Relaxed structures: amorphous Ba0.8Be0.2O1 on 4H-SiC

The learned potential PET-MAD made the insulator by melting and quenching. DFT then relaxed each cell, the stacks only partly.

A periodic stack with two interfaces, and hydrogen caps where the channel is cut (Ba36Be9C120H24O57Si120), relaxed in r2SCAN:
366
Lattice="9.2284 5.328 0 -9.2284 5.328 0 0 0 51.469" pbc="T T T"
Si -3.045 5.343 0.438
Si -6.179 5.354 0.352
C 1.507 4.424 0.521
C 4.599 4.391 0.527
C 3.079 7.088 0.53
C 6.148 7.096 0.545
C -0.019 1.778 0.609
C -4.618 4.44 0.623
C -3.043 7.123 0.637
C 1.524 9.758 0.581
C 3.068 1.788 0.659
C -1.532 4.431 0.675
C 7.679 4.433 0.677
C 0.001 7.125 0.691
Si 1.535 4.44 2.441
Si 4.607 4.433 2.444
Si 3.079 7.084 2.445
Si -0.011 1.778 2.48
Si 3.068 1.792 2.543
Si 7.687 4.442 2.515
Si -3.062 7.123 2.55
Si 0.007 7.107 2.525
Si 6.151 7.089 2.456
Si 1.526 9.764 2.528
Si -4.617 4.429 2.583
Si -1.524 4.433 2.561
C -1.538 0.888 3.142
C 1.538 0.888 3.142
C -6.152 3.552 3.142
C -3.076 3.552 3.142
C 0 3.552 3.142
C 3.076 3.552 3.142
C 6.152 3.552 3.142
C -4.614 6.216 3.142
C -1.538 6.216 3.142
C 1.538 6.216 3.142
C 4.614 6.216 3.142
C 0 8.88 3.142
Si -1.538 0.888 5.036
Si 1.538 0.888 5.036
Si -6.152 3.552 5.036
Si -3.076 3.552 5.036
Si 0 3.552 5.036
Si 3.076 3.552 5.036
Si 6.152 3.552 5.036
Si -4.614 6.216 5.036
Si -1.538 6.216 5.036
Si 1.538 6.216 5.036
Si 4.614 6.216 5.036
Si 0 8.88 5.036
C -3.076 1.776 5.666
C 0 1.776 5.666
C 3.076 1.776 5.666
C -7.69 4.44 5.666
C -4.614 4.44 5.666
C -1.538 4.44 5.666
C 1.538 4.44 5.666
C 4.614 4.44 5.666
C 7.69 4.44 5.666
C -3.076 7.104 5.666
C 0 7.104 5.666
C 3.076 7.104 5.666
Si -3.076 1.776 7.554
Si 0 1.776 7.554
Si 3.076 1.776 7.554
Si -7.69 4.44 7.554
Si -4.614 4.44 7.554
Si -1.538 4.44 7.554
Si 1.538 4.44 7.554
Si 4.614 4.44 7.554
Si 7.69 4.44 7.554
Si -3.076 7.104 7.554
Si 0 7.104 7.554
Si 3.076 7.104 7.554
C 0 0 8.178
C -4.614 2.664 8.178
C -1.538 2.664 8.178
C 1.538 2.664 8.178
C 4.614 2.664 8.178
C -6.152 5.328 8.178
C -3.076 5.328 8.178
C 0 5.328 8.178
C 3.076 5.328 8.178
C 6.152 5.328 8.178
C -1.538 7.992 8.178
C 1.538 7.992 8.178
Si 0 0 10.071
Si -4.614 2.664 10.071
Si -1.538 2.664 10.071
Si 1.538 2.664 10.071
Si 4.614 2.664 10.071
Si -6.152 5.328 10.071
Si -3.076 5.328 10.071
Si 0 5.328 10.071
Si 3.076 5.328 10.071
Si 6.152 5.328 10.071
Si -1.538 7.992 10.071
Si 1.538 7.992 10.071
C -3.076 1.776 10.702
C 0 1.776 10.702
C 3.076 1.776 10.702
C -7.69 4.44 10.702
C -4.614 4.44 10.702
C -1.538 4.44 10.702
C 1.538 4.44 10.702
C 4.614 4.44 10.702
C 7.69 4.44 10.702
C -3.076 7.104 10.702
C 0 7.104 10.702
C 3.076 7.104 10.702
H -3.076 1.776 11.772
H 0 1.776 11.772
H 3.076 1.776 11.772
H -7.69 4.44 11.772
H -4.614 4.44 11.772
H -1.538 4.44 11.772
H 1.538 4.44 11.772
H 4.614 4.44 11.772
H 7.69 4.44 11.772
H -3.076 7.104 11.772
H 0 7.104 11.772
H 3.076 7.104 11.772
H -3.076 1.776 15.632
H 0 1.776 15.632
H 3.076 1.776 15.632
H -7.69 4.44 15.632
H -4.614 4.44 15.632
H -1.538 4.44 15.632
H 1.538 4.44 15.632
H 4.614 4.44 15.632
H 7.69 4.44 15.632
H -3.076 7.104 15.632
H 0 7.104 15.632
H 3.076 7.104 15.632
C -3.076 1.776 16.702
C 0 1.776 16.702
C 3.076 1.776 16.702
C -7.69 4.44 16.702
C -4.614 4.44 16.702
C -1.538 4.44 16.702
C 1.538 4.44 16.702
C 4.614 4.44 16.702
C 7.69 4.44 16.702
C -3.076 7.104 16.702
C 0 7.104 16.702
C 3.076 7.104 16.702
Si 0 0 17.333
Si -4.614 2.664 17.333
Si -1.538 2.664 17.333
Si 1.538 2.664 17.333
Si 4.614 2.664 17.333
Si -6.152 5.328 17.333
Si -3.076 5.328 17.333
Si 0 5.328 17.333
Si 3.076 5.328 17.333
Si 6.152 5.328 17.333
Si -1.538 7.992 17.333
Si 1.538 7.992 17.333
C 0 0 19.227
C -4.614 2.664 19.227
C -1.538 2.664 19.227
C 1.538 2.664 19.227
C 4.614 2.664 19.227
C -6.152 5.328 19.227
C -3.076 5.328 19.227
C 0 5.328 19.227
C 3.076 5.328 19.227
C 6.152 5.328 19.227
C -1.538 7.992 19.227
C 1.538 7.992 19.227
Si -3.076 1.776 19.85
Si 0 1.776 19.85
Si 3.076 1.776 19.85
Si -7.69 4.44 19.85
Si -4.614 4.44 19.85
Si -1.538 4.44 19.85
Si 1.538 4.44 19.85
Si 4.614 4.44 19.85
Si 7.69 4.44 19.85
Si -3.076 7.104 19.85
Si 0 7.104 19.85
Si 3.076 7.104 19.85
C -3.076 1.776 21.738
C 0 1.776 21.738
C 3.076 1.776 21.738
C -7.69 4.44 21.738
C -4.614 4.44 21.738
C -1.538 4.44 21.738
C 1.538 4.44 21.738
C 4.614 4.44 21.738
C 7.69 4.44 21.738
C -3.076 7.104 21.738
C 0 7.104 21.738
C 3.076 7.104 21.738
Si -1.538 0.888 22.369
Si 1.538 0.888 22.369
Si -6.152 3.552 22.369
Si -3.076 3.552 22.369
Si 0 3.552 22.369
Si 3.076 3.552 22.369
Si 6.152 3.552 22.369
Si -4.614 6.216 22.369
Si -1.538 6.216 22.369
Si 1.538 6.216 22.369
Si 4.614 6.216 22.369
Si 0 8.88 22.369
C -1.538 0.888 24.262
C 1.538 0.888 24.262
C -6.152 3.552 24.262
C -3.076 3.552 24.262
C 0 3.552 24.262
C 3.076 3.552 24.262
C 6.152 3.552 24.262
C -4.614 6.216 24.262
C -1.538 6.216 24.262
C 1.538 6.216 24.262
C 4.614 6.216 24.262
C 0 8.88 24.262
Si -0.01 1.772 24.837
Si -7.691 4.44 24.857
Si -4.617 4.447 24.878
Si -1.541 4.445 24.937
Si 4.619 4.439 24.934
Si 1.54 4.451 24.859
Si -6.141 7.099 24.85
Si 3.076 7.095 24.865
Si 6.158 7.099 24.882
Si -1.543 9.755 24.945
Si -3.066 7.109 24.971
Si -0.003 7.107 24.95
C -0.008 1.768 26.724
C -7.674 4.463 26.677
C -3.058 1.77 26.807
C -1.541 4.429 26.827
C 7.691 4.445 26.848
C -4.627 4.457 26.81
C 1.545 4.453 26.766
C 4.607 4.451 26.814
C -6.135 7.104 26.753
C 3.083 7.091 26.77
Si 1.534 2.666 26.933
C -3.075 7.102 26.904
C 0.038 7.102 26.868
Si -4.605 2.661 27.06
Si -9.186 5.315 27.362
Si -6.191 5.34 27.421
Si 1.594 8.07 27.387
Si -1.511 2.65 27.476
Si 4.594 2.701 27.505
Si -3.07 5.298 27.549
Si -0.002 5.296 27.498
Si 3.081 5.326 27.503
Si 6.129 5.314 27.534
Si -1.501 7.995 27.581
O -8.898 5.362 28.946
O 1.88 8.411 28.948
O -1.375 2.402 29.047
O -6.312 5.439 29.038
O 4.323 2.722 29.095
O -3.182 5.11 29.147
O 0.083 5.113 29.091
O 2.885 5.401 29.087
O 6.039 5.368 29.127
O -1.408 7.988 29.199
Be -7.635 4.604 29.609
Ba 1.88 2.58 30.049
Ba 0.808 7.034 30.662
Ba -3.275 7.24 30.847
Ba -1.401 4.033 30.864
Ba 7.943 5.359 30.854
Ba -5.152 4.084 31.166
O -7.759 4.544 31.172
Ba 4.323 5.159 31.187
O 2.543 3.374 32.204
O -3.032 5.036 32.449
O -0.757 2.101 32.511
O 6.367 3.835 32.46
O 4.267 7.32 32.544
O 0.516 6.546 33.085
Ba -7.786 5.976 33.416
O -5.272 5.68 33.715
Be -3.836 5.144 33.754
Ba 0.667 4.203 33.892
Ba -2.786 2.044 34.019
Ba -1.286 8.025 34.33
Ba 2.435 7.466 34.461
Ba 4.139 3.132 34.552
O -3.297 4.525 35.083
O 0.702 9.483 35.123
O 2.747 5.144 35.494
Be -1.875 4.459 35.706
O 1.948 1.943 35.836
O -1.38 3.004 36.083
O -0.992 5.658 36.055
O 6.11 3.785 36.31
Ba -5.544 5.124 36.407
Ba 0.041 0.588 36.819
Ba 0.897 4.053 37.278
Ba 4.294 5.48 37.485
O 3.95 8.039 37.715
Ba -1.888 7.336 37.791
Ba -2.881 3.603 38.347
O -3.89 5.875 38.326
O -7.724 5.622 38.905
O 2.723 4.425 39.241
O -0.599 3.513 39.48
Ba -5.747 7.223 39.469
O 0.004 7.5 39.639
Ba 2.264 8.622 39.593
Ba 0.698 5.266 40.715
Ba 0.341 1.634 40.936
O 2.751 1.676 41.845
Ba -0.535 8.602 41.93
O 2.061 8.188 42.607
Ba 3.348 4.032 42.848
O -0.44 0.293 43
O 0.868 4.254 43.167
Be 3.305 7.881 43.586
Ba -7.195 5.33 43.709
O -1.332 7.337 43.803
O 3.53 6.416 44.126
O -5.101 3.77 44.195
Ba -0.729 2.876 44.498
Ba -3.292 5.817 44.831
Ba 0.885 6.536 44.801
O 4.781 4.124 44.881
Be 4.394 5.627 45.202
Ba -1.879 9.403 45.261
Be -5.66 3.88 45.667
O 2.052 8.911 45.847
O -1.217 4.947 46.199
O 0.186 1.93 46.498
O 4.798 6.123 46.599
O -4.893 4.574 46.809
Be -1.253 6.358 46.921
O -2.636 7.075 46.898
O 0.057 6.831 47.606
O 7.745 4.634 47.662
Ba -8.028 5.353 47.734
Ba -2.35 1.68 47.841
Ba 5.015 3.756 47.889
Ba 2.989 7.373 47.958
Ba 0.638 4.022 48.161
Ba -3.464 5.283 48.636
Be -0.086 7.163 49.156
Be -1.454 9.731 49.202
O 3.058 5.237 49.653
O 1.618 2.348 49.782
O -4.578 2.932 49.76
O -1.473 2.987 49.805
O 6.349 5.124 49.8
O -4.546 7.454 49.841
O 1.267 7.926 49.813
O -1.384 8.12 49.816
O 9.015 5.228 49.864
O -0.317 5.67 49.896
Si 3.061 5.282 51.263
Si 4.618 7.972 51.341
Si 1.514 2.607 51.351
Si -1.532 2.683 51.377
Si 6.161 5.283 51.408
Si -4.614 7.905 51.378
Si 1.509 7.951 51.411
Si 9.168 5.345 51.455
Si -0.039 5.391 51.464
Si -1.485 8.024 51.459

A periodic stack with two interfaces, and hydrogen caps where the channel is cut (Ba36Be9C120H24O57Si120), relaxed in r2SCAN:
366
Lattice="9.2284 5.328 0 -9.2284 5.328 0 0 0 52.1431" pbc="T T T"
Si 0.01 5.306 0.001
Si -1.571 7.991 0.025
Si -1.52 2.644 0.056
Si -4.525 2.687 0.062
Si 6.146 5.38 0.059
Si 1.514 8.007 0.059
C -6.146 7.079 0.535
C 0.017 1.752 0.608
C -1.538 4.442 0.593
C 1.561 4.433 0.554
C 7.662 4.429 0.632
C -4.606 4.453 0.625
C 4.6 4.471 0.61
C -3.099 7.115 0.608
C 3.096 7.149 0.602
C 1.516 9.764 0.638
C -3.044 1.788 0.728
C -0.017 7.089 0.656
Si 0.006 1.77 2.499
Si -7.693 4.443 2.513
Si -4.613 4.447 2.506
Si -1.539 4.442 2.501
Si 1.545 4.436 2.479
Si 4.609 4.444 2.5
Si 7.685 4.438 2.514
Si -6.151 7.098 2.468
Si -3.083 7.107 2.501
Si -0.005 7.101 2.529
Si 3.081 7.114 2.505
Si -3.07 1.778 2.56
C -1.538 0.888 3.142
C 1.538 0.888 3.142
C -6.152 3.552 3.142
C -3.076 3.552 3.142
C 0 3.552 3.142
C 3.076 3.552 3.142
C 6.152 3.552 3.142
C -4.614 6.216 3.142
C -1.538 6.216 3.142
C 1.538 6.216 3.142
C 4.614 6.216 3.142
C 0 8.88 3.142
Si -1.538 0.888 5.036
Si 1.538 0.888 5.036
Si -6.152 3.552 5.036
Si -3.076 3.552 5.036
Si 0 3.552 5.036
Si 3.076 3.552 5.036
Si 6.152 3.552 5.036
Si -4.614 6.216 5.036
Si -1.538 6.216 5.036
Si 1.538 6.216 5.036
Si 4.614 6.216 5.036
Si 0 8.88 5.036
C -3.076 1.776 5.666
C 0 1.776 5.666
C 3.076 1.776 5.666
C -7.69 4.44 5.666
C -4.614 4.44 5.666
C -1.538 4.44 5.666
C 1.538 4.44 5.666
C 4.614 4.44 5.666
C 7.69 4.44 5.666
C -3.076 7.104 5.666
C 0 7.104 5.666
C 3.076 7.104 5.666
Si -3.076 1.776 7.554
Si 0 1.776 7.554
Si 3.076 1.776 7.554
Si -7.69 4.44 7.554
Si -4.614 4.44 7.554
Si -1.538 4.44 7.554
Si 1.538 4.44 7.554
Si 4.614 4.44 7.554
Si 7.69 4.44 7.554
Si -3.076 7.104 7.554
Si 0 7.104 7.554
Si 3.076 7.104 7.554
C 0 0 8.178
C -4.614 2.664 8.178
C -1.538 2.664 8.178
C 1.538 2.664 8.178
C 4.614 2.664 8.178
C -6.152 5.328 8.178
C -3.076 5.328 8.178
C 0 5.328 8.178
C 3.076 5.328 8.178
C 6.152 5.328 8.178
C -1.538 7.992 8.178
C 1.538 7.992 8.178
Si 0 0 10.071
Si -4.614 2.664 10.071
Si -1.538 2.664 10.071
Si 1.538 2.664 10.071
Si 4.614 2.664 10.071
Si -6.152 5.328 10.071
Si -3.076 5.328 10.071
Si 0 5.328 10.071
Si 3.076 5.328 10.071
Si 6.152 5.328 10.071
Si -1.538 7.992 10.071
Si 1.538 7.992 10.071
C -3.076 1.776 10.702
C 0 1.776 10.702
C 3.076 1.776 10.702
C -7.69 4.44 10.702
C -4.614 4.44 10.702
C -1.538 4.44 10.702
C 1.538 4.44 10.702
C 4.614 4.44 10.702
C 7.69 4.44 10.702
C -3.076 7.104 10.702
C 0 7.104 10.702
C 3.076 7.104 10.702
H -3.076 1.776 11.772
H 0 1.776 11.772
H 3.076 1.776 11.772
H -7.69 4.44 11.772
H -4.614 4.44 11.772
H -1.538 4.44 11.772
H 1.538 4.44 11.772
H 4.614 4.44 11.772
H 7.69 4.44 11.772
H -3.076 7.104 11.772
H 0 7.104 11.772
H 3.076 7.104 11.772
H -3.076 1.776 15.632
H 0 1.776 15.632
H 3.076 1.776 15.632
H -7.69 4.44 15.632
H -4.614 4.44 15.632
H -1.538 4.44 15.632
H 1.538 4.44 15.632
H 4.614 4.44 15.632
H 7.69 4.44 15.632
H -3.076 7.104 15.632
H 0 7.104 15.632
H 3.076 7.104 15.632
C -3.076 1.776 16.702
C 0 1.776 16.702
C 3.076 1.776 16.702
C -7.69 4.44 16.702
C -4.614 4.44 16.702
C -1.538 4.44 16.702
C 1.538 4.44 16.702
C 4.614 4.44 16.702
C 7.69 4.44 16.702
C -3.076 7.104 16.702
C 0 7.104 16.702
C 3.076 7.104 16.702
Si 0 0 17.333
Si -4.614 2.664 17.333
Si -1.538 2.664 17.333
Si 1.538 2.664 17.333
Si 4.614 2.664 17.333
Si -6.152 5.328 17.333
Si -3.076 5.328 17.333
Si 0 5.328 17.333
Si 3.076 5.328 17.333
Si 6.152 5.328 17.333
Si -1.538 7.992 17.333
Si 1.538 7.992 17.333
C 0 0 19.227
C -4.614 2.664 19.227
C -1.538 2.664 19.227
C 1.538 2.664 19.227
C 4.614 2.664 19.227
C -6.152 5.328 19.227
C -3.076 5.328 19.227
C 0 5.328 19.227
C 3.076 5.328 19.227
C 6.152 5.328 19.227
C -1.538 7.992 19.227
C 1.538 7.992 19.227
Si -3.076 1.776 19.85
Si 0 1.776 19.85
Si 3.076 1.776 19.85
Si -7.69 4.44 19.85
Si -4.614 4.44 19.85
Si -1.538 4.44 19.85
Si 1.538 4.44 19.85
Si 4.614 4.44 19.85
Si 7.69 4.44 19.85
Si -3.076 7.104 19.85
Si 0 7.104 19.85
Si 3.076 7.104 19.85
C -3.076 1.776 21.738
C 0 1.776 21.738
C 3.076 1.776 21.738
C -7.69 4.44 21.738
C -4.614 4.44 21.738
C -1.538 4.44 21.738
C 1.538 4.44 21.738
C 4.614 4.44 21.738
C 7.69 4.44 21.738
C -3.076 7.104 21.738
C 0 7.104 21.738
C 3.076 7.104 21.738
Si -1.538 0.888 22.369
Si 1.538 0.888 22.369
Si -6.152 3.552 22.369
Si -3.076 3.552 22.369
Si 0 3.552 22.369
Si 3.076 3.552 22.369
Si 6.152 3.552 22.369
Si -4.614 6.216 22.369
Si -1.538 6.216 22.369
Si 1.538 6.216 22.369
Si 4.614 6.216 22.369
Si 0 8.88 22.369
C -1.538 0.888 24.262
C 1.538 0.888 24.262
C -6.152 3.552 24.262
C -3.076 3.552 24.262
C 0 3.552 24.262
C 3.076 3.552 24.262
C 6.152 3.552 24.262
C -4.614 6.216 24.262
C -1.538 6.216 24.262
C 1.538 6.216 24.262
C 4.614 6.216 24.262
C 0 8.88 24.262
Si 3.088 7.093 24.817
Si -3.074 1.787 24.943
Si 0.002 1.77 24.905
Si -4.615 4.448 24.899
Si -1.536 4.427 24.904
Si 1.53 4.433 24.865
Si 4.615 4.441 24.913
Si 7.673 4.448 24.94
Si -7.683 4.455 24.855
Si -6.142 7.106 24.869
Si -3.076 7.101 24.929
Si -0.018 7.094 24.855
C 3.095 1.798 26.72
C 1.506 4.447 26.721
C 3.072 7.083 26.704
C 0.041 1.747 26.797
C -1.528 4.413 26.784
C -7.672 4.453 26.808
C -4.648 4.459 26.775
C 4.599 4.466 26.818
C -3.062 7.083 26.847
C -0.029 7.095 26.818
C -3.095 1.816 26.872
C 7.659 4.458 26.86
Si 1.536 7.978 26.922
Si 1.582 2.68 27.332
Si 4.619 2.678 27.395
Si -3.08 5.248 27.443
Si -0.027 5.288 27.414
Si 3.019 5.326 27.373
Si -6.12 5.41 27.45
Si 4.533 8.036 27.434
Si -1.468 2.64 27.484
Si 6.103 5.376 27.542
Si -1.559 8.012 27.527
Si -0.009 10.638 27.479
O 4.523 2.64 29.03
O 1.833 2.887 28.967
O -3.085 4.967 29.029
O 2.715 5.415 28.98
O 4.137 8.044 29.009
O -1.227 2.53 29.084
O 0.087 5.204 29.065
O -6.21 5.677 29.078
O 0.147 10.477 29.089
O 5.99 5.446 29.173
O -1.452 7.965 29.153
Be 1.531 4.438 29.472
Be -5.927 7.198 29.679
Ba 1.723 8.523 30.005
Ba -3.17 2.686 30.459
Be -0.153 5.021 30.67
Ba -3.14 6.676 30.681
Ba 0.753 1.616 30.904
Ba 7.629 4.557 30.914
O 1.251 4.444 31.037
Ba 3.988 4.795 31.034
O 3.353 2.034 31.272
O -1.163 5.284 31.776
O 0.746 9.212 32.145
O 5.058 6.666 32.687
O -0.79 2.058 32.925
O -2.737 8.564 32.853
Ba 0.729 4.087 33.528
Ba -2.685 3.81 33.611
Ba 4.292 2.546 33.674
Ba -0.715 7.32 33.703
O 3.111 5.009 33.792
Be 4.347 5.972 33.892
Ba -6.888 4.326 34.192
O -4.575 5.533 34.427
Ba 7.567 5.813 34.601
O -1.071 5.129 35.184
O 4.91 6.143 35.34
O 0.638 8.205 35.747
O -8.388 5.545 35.806
Be 5.279 7.447 36.05
O -2.494 2.606 36.078
Ba 2.448 6.439 36.496
Be 0.435 9.529 36.525
Ba -3.422 5.052 36.615
O -5.035 3.01 36.72
Ba -0.42 3.431 37.536
O 0.051 9.62 38.024
Ba -7.142 5.889 38.177
O 0.999 5.401 38.396
Ba -0.961 7.241 38.495
O -2.192 4.664 39.021
Ba -4.161 2.614 39.258
O 0.622 2.022 39.628
Be 1.626 6.231 39.552
O 3.119 6.478 39.697
O -5.85 4.981 40.122
Ba 8.393 5.24 40.234
O -2.753 7.999 40.344
O 0.543 6.823 40.554
O 6.248 6.282 40.703
Ba -3.556 5.614 40.947
Ba 4.496 4.445 41.001
Ba -0.047 4.359 41.078
Ba 2.45 8.378 41.646
Ba 1.97 1.571 41.936
O 2.157 3.983 42.606
Ba -1.499 8.014 42.595
O 0.475 9.769 42.642
O -4.48 3.297 42.829
Ba 6.45 6.741 43.146
O -1.899 5.502 43.222
O 5.774 4.219 43.303
O -0.254 2.052 43.545
O -6.069 6.23 44.235
Ba -4.003 4.85 44.512
Ba 0.18 4.285 44.574
Ba -8.47 5.578 44.76
Ba 3.941 3.363 44.86
O 0.439 3.908 46.975
O 4.515 3.057 47.248
O -2.708 1.811 48.355
Ba 2.479 4.066 48.714
Ba -0.04 1.347 48.843
Ba -1.591 4.345 48.807
Ba 6.426 4.033 48.885
Ba -4.859 6.311 48.997
Ba 3.218 7.842 49.158
Be -2.945 1.795 49.932
O 1.481 2.591 50.413
O 4.649 2.849 50.45
O 3.132 5.609 50.443
O -6.22 4.999 50.456
O -3.124 5.4 50.459
O -0.006 5.531 50.479
Be -0.061 7.095 50.468
O -1.413 7.844 50.508
O -0.118 10.472 50.499
O -1.59 2.553 50.555
O -4.22 2.652 50.581
O 6.153 5.631 50.589
O 1.264 7.877 50.557
Si 1.538 2.635 52.057
Si 4.61 2.71 52.094
Si -6.177 5.259 52.076
Si -3.091 5.348 52.091
Si 3.095 5.393 52.063
Si -0.027 10.613 52.105
